Relaxed structures from a DFT study of N on O's site in amorphous Ga-Zn oxide (Ga:Zn = 2:1)

They can include metastable forms and reference structures, such as a clean host or a free molecule. Learned potentials proposed many of the starting structures, and made any amorphous part.

A periodic cell (Ga48NO95Zn24, charge -1), relaxed in HSE06:
168
Lattice="12.835 0 0 0 12.835 0 0 0 12.835" pbc="T T T"
O 1.145 0.025 0.037
Ga 4.931 2.194 0.029
Ga 9.13 8.024 0.082
Ga 10.884 3.173 0.317
O 1.415 9.996 0.25
O 9.199 3.657 0.427
O 3.754 8.264 0.392
O 6.681 2.489 0.48
O 2.969 5.47 0.622
O 11.6 12.121 0.565
O 8.98 0.296 0.679
O 9.344 9.846 0.658
Ga 1.863 1.501 0.784
O 5.644 5.957 0.857
O 10.807 7.265 0.866
Ga 3.263 9.962 0.857
O 0.655 7.023 1.024
Ga 0.273 11.193 1.147
O 3.603 1.762 1.204
Ga 7.549 1.156 1.525
Ga 4.077 6.828 1.471
O 8.505 7.032 1.566
O 6.224 12.765 1.575
Zn 1.595 5.531 1.932
O 12.027 9.786 1.899
Zn 10.637 0.378 1.991
O 11.124 2.499 2.04
Ga 6.857 6.589 2.079
Ga 0.06 8.218 2.273
Ga 10.242 10.021 2.281
O 1.072 1.701 2.497
Ga 10.118 6.915 2.619
O 5.545 7.825 2.577
O 3.644 10.586 2.561
O 0.062 4.747 2.708
O 1.046 11.65 2.793
O 8.116 2.184 2.905
O 4.978 3.855 2.884
Zn 5.063 12.03 2.938
Ga 12.666 2.982 2.98
O 9.891 11.655 2.985
Zn 3.734 2.341 3.081
Zn 9.592 3.408 3.097
O 3.158 6.324 3.073
O 1.555 8.693 3.244
Zn 6.743 3.482 3.421
O 11.842 7.285 3.448
O 9.604 8.668 3.371
O 10.224 5.262 3.541
O 7.252 5.44 3.476
Ga 0.586 0.322 3.734
Ga 2.152 10.379 3.658
O 4.572 0.817 3.847
O 11.605 0.607 3.911
Ga 5.71 9.016 3.943
Ga 4.075 4.96 3.997
O 6.214 10.785 3.99
O 2.744 3.667 4.223
Ga 12.128 5.681 4.305
Zn 2.064 7.303 4.469
O 12.627 3.127 4.838
Ga 10.223 12.039 4.758
O 7.115 8.061 4.856
Ga 8.752 8.949 4.978
O 0.994 5.723 5.14
Ga 6.79 6.203 5.076
O 9.646 3.075 5.154
O 4.395 9.058 5.19
O 1.391 0.598 5.309
O 6.642 2.764 5.254
O 4.99 5.905 5.313
O 8.715 10.774 5.325
Ga 5.417 1.329 5.367
Ga 1.385 3.884 5.403
O 2.173 10.623 5.425
Zn 9.661 4.965 5.531
Zn 11.25 1.89 5.595
Ga 6.997 11.351 5.583
O 9.519 0.594 5.843
O 11.524 11.33 5.802
Ga 8.222 2.008 5.859
O 6.863 0.312 5.985
O 11.304 5.781 6.06
Ga 3.957 10.543 6.239
O 7.976 5.537 6.301
O 2.515 7.468 6.329
O 4.296 12.347 6.275
Ga 2.869 0.679 6.425
O 4.058 2.103 6.383
Zn 4.439 7.542 6.411
O 9.584 8.419 6.474
O 12.581 8.537 6.503
Zn 0.245 12.334 6.67
Zn 1.459 9.29 6.835
Zn 11.073 9.729 6.75
O 6.035 10.591 7.028
O 1.891 4.11 7.143
O 11.895 0.998 7.276
Ga 1.973 5.976 7.261
Ga 11.983 7.01 7.26
Zn 10.036 12.818 7.62
O 8.124 2.843 7.676
O 3.112 10.004 7.798
O 1.892 0.218 7.885
Ga 7.513 4.623 7.878
Zn 9.041 7.294 7.862
O 5.632 7.49 7.902
Zn 5.803 12.425 7.878
Zn 4.748 2.975 7.954
O 0.464 10.858 8.084
O 5.73 4.591 8.303
O 0.538 6.421 8.341
Zn 6.055 9.276 8.471
O 10.427 10.984 8.504
O 10.85 7.594 8.61
O 7.985 12.545 8.589
O 3.107 6.136 8.714
Ga 2.293 11.447 8.664
O 5.956 1.437 8.762
O 8.286 5.942 8.917
Ga 4.905 6.138 8.929
Ga 7.851 1.556 9.04
Zn 1.904 3.463 9.031
Ga 11.897 1.429 9.057
O 10.06 1.292 9.178
O 4.24 12.174 9.274
O 3.491 2.464 9.373
Ga 12.066 11.035 9.413
O 7.78 9.66 9.542
Ga 8.813 11.166 9.502
O 0.062 2.777 9.681
Ga 4.482 1.061 9.912
Ga 1.429 6.488 10.029
O 12.311 12.715 10.205
Ga 11.311 7.942 10.313
O 5.194 9.335 10.376
O 2.049 10.929 10.424
N 1.683 4.746 10.627
O 12.251 9.601 10.604
Zn 8.188 6.503 10.743
O 2.151 8.061 10.699
Zn 4.009 10.895 10.711
O 8.106 2.001 10.827
O 4.968 6.398 10.759
Zn 9.724 0.943 11.1
O 12.574 6.865 11.065
O 9.577 11.801 11.075
O 9.804 7.561 11.236
Ga 6.862 9.428 11.183
Ga 1.213 9.53 11.245
Ga 0.267 3.679 11.266
Zn 4.012 7.997 11.29
O 7.31 4.864 11.444
O 4.974 0.844 11.644
O 4.543 3.759 11.95
Ga 12.374 0.262 12.017
O 11.356 1.819 11.968
Ga 5.642 5.27 12.01
O 7.421 7.92 12.008
Ga 7.881 3.276 12.11
Ga 2.782 4.334 12.065
O 7.122 10.999 12.094
O 11.945 4.526 12.472
O 1.495 2.95 12.559
O 4.148 11.037 12.584
Ga 8.803 11.447 12.71
Zn 5.665 12.141 12.703
Ga 12.145 6.392 12.789
